Relaxed surfaces of HgMg3S4O16 (P-4m2)

Miller indices refer to the conventional cell with roughly a = 6.7 Å, c = 5.8 Å. A slab's termination, or an adsorbate's site, needn't be the most stable one. Unless it was free, the lattice is the bulk crystal's, which may come from another functional.

A (100) slab (4 Hg, 12 Mg, 64 O and 16 S atoms), relaxed in r2SCAN with the first 40 atoms held:
96
Lattice="8.8976 0 0 1.3528 8.7942 0 0 0 26.824" pbc="T T F"
Hg 0 0 11.705
Mg 3.467 1.144 11.705
O 1.323 1.895 11.705
O 5.535 2.066 11.705
S 7.011 2.199 11.705
S 1.573 3.352 11.705
O 3.051 3.377 11.705
O 7.366 3.638 11.705
Hg 5.125 4.397 11.705
Mg 8.592 5.542 11.705
O 6.449 6.292 11.705
O 1.763 6.464 11.705
S 3.239 6.596 11.705
S 6.699 7.749 11.705
O 8.176 7.774 11.705
O 3.594 8.035 11.705
O 7.572 1.545 12.911
O 0.982 4.041 12.876
O 3.8 5.942 12.911
O 6.108 8.438 12.876
O 3.16 1.502 13.913
O 5.501 3.96 13.943
O 8.285 5.899 13.913
O 1.728 8.357 13.943
Mg 4.449 0 15.081
Mg 7.993 1.054 15.081
O 5.816 1.792 15.081
O 1.079 2.134 15.081
S 2.563 2.199 15.081
S 6.114 3.244 15.081
O 7.595 3.318 15.081
O 2.852 3.656 15.081
Mg 0.676 4.397 15.081
Mg 4.221 5.451 15.081
O 2.044 6.189 15.081
O 6.204 6.531 15.081
S 7.688 6.596 15.081
S 2.342 7.641 15.081
O 3.822 7.715 15.081
O 7.977 8.053 15.081
O 5.573 3.878 7.016
O 1.801 8.273 7.013
O 3.183 1.47 7.262
O 8.308 5.868 7.262
O 5.89 1.718 8.204
S 6.157 3.193 8.154
O 7.658 3.225 8.2
O 2.118 6.113 8.204
S 2.384 7.589 8.153
O 3.886 7.62 8.199
O 1.079 2.153 8.366
S 2.572 2.193 8.37
O 2.856 3.657 8.371
O 6.205 6.553 8.367
S 7.698 6.592 8.37
O 7.982 8.055 8.371
Mg 4.365 0.067 8.513
Mg 8.07 0.964 8.487
Mg 9.492 4.466 8.513
Mg 4.299 5.362 8.486
O 5.571 3.889 9.354
O 1.798 8.285 9.352
O 3.14 1.517 9.595
O 8.266 5.915 9.596
O 7.579 1.537 10.504
O 0.976 4.048 10.545
O 3.807 5.934 10.504
O 6.102 8.445 10.545
O 3.184 1.512 16.226
O 5.519 3.945 16.245
O 8.284 5.9 16.249
O 1.748 8.332 16.242
O 6.007 8.467 17.149
O 0.835 3.933 17.234
O 7.447 1.989 17.569
O 3.329 6.388 17.751
Mg 3.495 1.306 18.18
Mg 8.398 5.308 18.198
O 1.393 1.74 18.297
S 1.463 3.232 18.41
O 2.935 3.446 18.42
S 6.552 7.96 18.448
O 6.567 6.455 18.482
O 7.938 8.351 18.619
O 5.252 2.24 18.664
S 6.696 2.463 18.703
O 6.853 3.983 18.84
O 1.115 6.372 18.837
S 2.555 6.6 18.969
Hg 4.878 4.879 19.111
O 5.614 8.512 19.442
O 2.737 8.025 19.46
Hg 8.652 0.452 19.589
O 0.741 3.722 19.571
O 7.235 1.91 19.999
O 3.149 5.743 20.058

A (112) slab (5 Hg, 15 Mg, 80 O and 20 S atoms), relaxed in r2SCAN with the first 40 atoms held:
120
Lattice="9.5501 0 0 0 11.1701 0 0 0 26.7595" pbc="T T F"
O 5.628 1.601 11.197
O 1.583 4.358 11.231
O 5.601 7.192 11.259
O 1.559 10.018 11.31
O 3.922 0.142 12.082
O 3.192 2.982 12.066
O 3.949 5.78 12.116
O 7.991 10.506 12.113
O 8.724 2.158 12.167
O 7.967 4.956 12.217
O 8.697 7.795 12.201
O 3.216 8.602 12.169
O 0.826 0.745 13.024
O 6.334 9.089 12.973
O 6.358 3.58 13.052
O 0.853 6.336 13.086
Mg 2.388 4.689 13.329
S 7.163 10.268 13.319
S 0 1.927 13.38
Hg 4.775 1.927 13.38
S 7.163 4.757 13.44
S 0 7.512 13.38
Mg 4.775 7.512 13.38
Mg 2.388 10.336 13.431
O 6.358 0.275 13.708
O 0.826 3.109 13.736
O 0.853 8.688 13.673
O 6.334 5.936 13.787
O 7.967 10.069 14.543
O 8.724 1.697 14.593
O 7.991 4.519 14.646
O 3.216 6.423 14.59
O 8.697 7.23 14.558
O 3.949 9.245 14.644
O 3.192 0.873 14.694
O 3.922 3.713 14.678
O 1.559 5.006 15.449
O 5.601 7.833 15.5
O 1.583 10.667 15.528
O 5.628 2.254 15.563
O 1.5 5.223 5.906
O 9.04 10.56 6.967
S 2.093 4.85 7.141
O 3.573 5.063 7.149
O 8.318 2.484 7.157
O 8.5 7.36 7.44
O 1.803 3.456 7.548
O 1.605 0.331 7.743
O 6.356 3.815 7.762
O 6.192 6.816 8.035
S 0.533 10.52 7.987
S 7.263 2.699 8.083
O 1.11 9.175 8.083
O 6.296 1.499 8.158
Mg 5.089 5.155 8.325
O 1.579 5.793 8.273
Hg 7.053 10.731 8.287
S 7.505 7.315 8.447
Mg 2.507 1.857 8.522
Mg 2.2 7.631 8.675
O 7.27 8.7 9.116
O 9.4 10.894 9.3
O 7.8 2.921 9.477
O 3.895 0.746 9.702
O 3.291 3.44 9.695
O 3.948 6.309 9.71
O 7.9 6.534 9.703
O 3.238 9.068 9.779
Hg 0.123 5.537 10.22
O 1.544 2.033 10.452
O 5.599 4.855 10.513
O 5.629 10.448 10.53
O 1.532 7.687 10.605
S 4.752 0.409 10.835
S 2.423 3.171 10.83
S 4.76 6.021 10.903
S 2.402 8.839 10.961
Mg 0.177 0.296 11.135
Mg 6.919 3.225 11.164
Mg 7.157 8.487 11.161
Mg 6.919 0.63 15.596
Mg 0.177 3.559 15.625
Mg 7.157 6.538 15.598
S 2.402 6.186 15.799
S 2.423 0.683 15.929
S 4.752 3.445 15.925
S 4.76 9.004 15.856
O 5.629 4.577 16.23
O 1.532 7.337 16.154
O 5.599 10.169 16.246
O 1.544 1.822 16.307
Hg 0.123 9.488 16.539
O 3.238 5.957 16.98
O 3.948 8.716 17.05
O 3.291 0.415 17.064
O 3.895 3.109 17.058
O 7.9 8.491 17.057
O 7.8 0.933 17.282
O 9.4 4.131 17.46
O 7.27 6.325 17.643
Mg 2.2 7.394 18.085
Mg 2.507 1.998 18.238
S 7.505 7.709 18.313
Mg 5.089 9.87 18.435
Hg 7.053 4.294 18.472
O 1.579 9.232 18.486
O 6.296 2.356 18.601
S 7.263 1.156 18.676
O 1.11 5.85 18.676
O 6.192 8.209 18.725
S 0.533 4.505 18.773
O 6.356 0.04 18.998
O 1.605 3.524 19.017
O 1.803 0.399 19.211
O 8.5 7.665 19.319
O 8.318 1.371 19.602
O 3.573 9.962 19.61
S 2.093 10.175 19.619
O 9.04 4.465 19.793
O 1.5 9.801 20.853

A (110) slab (3 Hg, 9 Mg, 48 O and 12 S atoms), relaxed in r2SCAN with the first 36 atoms held:
72
Lattice="5.7936 0 0 0 9.5501 0 0 0 30.3242" pbc="T T F"
O 2.036 0.853 11.935
O 3.758 8.697 11.935
O 0.918 3.949 11.962
O 4.876 5.601 11.962
Hg 0 0 12.788
S 2.897 0 12.788
S 0 4.775 12.788
Mg 2.897 4.775 12.788
O 3.758 0.853 13.641
O 4.876 3.949 13.614
O 0.918 5.601 13.614
O 2.036 8.697 13.641
O 2.427 3.216 14.347
O 3.367 6.334 14.347
O 0.576 1.583 14.371
O 5.217 7.967 14.371
S 1.519 2.388 15.176
Mg 4.405 2.388 15.176
Mg 1.389 7.163 15.176
S 4.274 7.163 15.176
O 2.427 1.559 16.004
O 0.576 3.192 15.98
O 5.217 6.358 15.98
O 3.367 7.991 16.004
O 4.876 0.826 16.737
O 3.758 3.922 16.71
O 2.036 5.628 16.71
O 0.918 8.724 16.737
S 0 0 17.563
Mg 2.897 0 17.563
Hg 0 4.775 17.563
S 2.897 4.775 17.563
O 0.918 0.826 18.389
O 2.036 3.922 18.416
O 3.758 5.628 18.416
O 4.876 8.724 18.389
O 3.875 4.101 7.131
O 1.919 5.449 7.131
Hg 0 4.775 7.479
S 2.897 4.775 8.078
O 2.151 3.796 8.857
O 3.643 5.754 8.857
O 5.198 3.32 9.484
O 0.595 6.23 9.484
O 3.456 1.559 9.642
O 2.337 7.991 9.642
S 4.397 2.432 10.337
S 1.396 7.118 10.337
Mg 1.628 2.497 10.604
Mg 4.166 7.053 10.604
O 5.459 1.652 11.065
O 0.335 7.898 11.065
O 3.522 3.221 11.295
O 2.271 6.33 11.295
O 3.209 1.422 19.146
O 5.067 3.027 19.107
O 0.726 6.523 19.107
O 2.585 8.129 19.146
Mg 1.209 2.427 19.787
Mg 4.584 7.123 19.787
S 4.17 2.203 19.977
S 1.624 7.347 19.977
O 5.049 1.386 20.79
O 3.233 3.07 20.764
O 2.56 6.48 20.764
O 0.745 8.164 20.79
O 0.798 3.837 21.255
O 4.996 5.713 21.255
Mg 2.897 4.775 21.86
S 0 4.775 22.124
O 4.74 4.122 22.915
O 1.053 5.428 22.915

A (210) slab (4 Hg, 12 Mg, 64 O and 16 S atoms), relaxed in r2SCAN with the first 56 atoms held:
96
Lattice="5.7936 0 0 0 15.1001 0 0 0 29.9759" pbc="T T F"
O 3.758 5.5 11.659
O 5.217 8.042 11.737
O 0.576 13.081 11.72
O 4.876 0.465 11.75
O 2.036 7.119 12.198
O 2.427 14.638 12.214
O 0.918 2.032 12.273
O 3.367 9.584 12.276
Hg 0 6.04 12.738
S 2.897 6.04 12.738
S 1.519 13.59 12.738
Mg 4.405 13.59 12.738
O 3.367 2.496 13.2
O 0.918 10.048 13.203
O 2.036 4.961 13.277
O 2.427 12.542 13.262
O 5.217 4.038 13.739
O 4.876 11.615 13.726
O 3.758 6.58 13.817
O 0.576 14.099 13.756
Mg 1.389 3.02 14.248
S 4.274 3.02 14.248
S 0 10.57 14.248
Mg 2.897 10.57 14.248
O 0.576 7.041 14.74
O 3.758 14.561 14.679
O 5.217 2.002 14.757
O 4.876 9.525 14.77
O 2.036 1.079 15.218
O 2.427 8.598 15.234
O 3.367 3.544 15.296
O 0.918 11.092 15.293
Hg 0 0 15.758
S 2.897 0 15.758
S 1.519 7.55 15.758
Mg 4.405 7.55 15.758
O 0.918 4.008 16.223
O 3.367 11.556 16.22
O 2.427 6.502 16.282
O 2.036 14.021 16.297
O 4.876 5.575 16.746
O 3.758 0.54 16.837
O 0.576 8.059 16.776
O 5.217 13.098 16.759
S 0 4.53 17.268
Mg 2.897 4.53 17.268
Mg 1.389 12.08 17.268
S 4.274 12.08 17.268
O 3.758 8.52 17.699
O 0.576 1.001 17.76
O 4.876 3.485 17.79
O 5.217 11.062 17.777
O 2.036 10.139 18.238
O 2.427 2.558 18.254
O 0.918 5.052 18.313
O 3.367 12.604 18.316
O 2.965 14.837 7.333
O 4.583 1.565 7.722
S 4.027 0.333 8.186
O 5.174 14.439 8.378
O 3.479 11.483 8.559
Mg 1.381 14.953 8.678
O 1.611 12.922 9.096
Hg 5.461 12.034 9.165
O 3.274 0.47 9.505
S 2.635 11.943 9.701
O 0.861 1.076 10.167
O 3.328 8.505 10.194
O 1.839 10.851 10.238
O 5.175 10.082 10.655
O 3.478 12.64 10.666
O 4.824 2.601 10.792
S 5.746 1.571 11.238
S 4.249 9.042 11.182
Mg 2.994 1.362 11.373
Mg 1.452 9.118 11.451
Mg 4.455 1.432 18.583
S 2.914 9.081 18.745
S 1.478 1.564 18.827
Hg 0.074 8.89 19.11
O 0.782 13.186 19.104
O 2.423 0.524 19.334
O 2.07 8.046 19.396
O 4.75 14.748 19.684
O 0.573 2.094 19.831
O 3.894 9.591 19.794
Mg 2.685 13.659 20.016
S 5.725 13.746 20.207
O 4.811 12.712 20.77
O 2.35 11.85 21.003
O 0.456 10.256 21.229
O 0.86 14.281 21.183
Mg 4.246 10.89 21.359
S 1.58 10.971 21.986
O 2.645 10.015 22.38
O 0.976 11.709 23.053
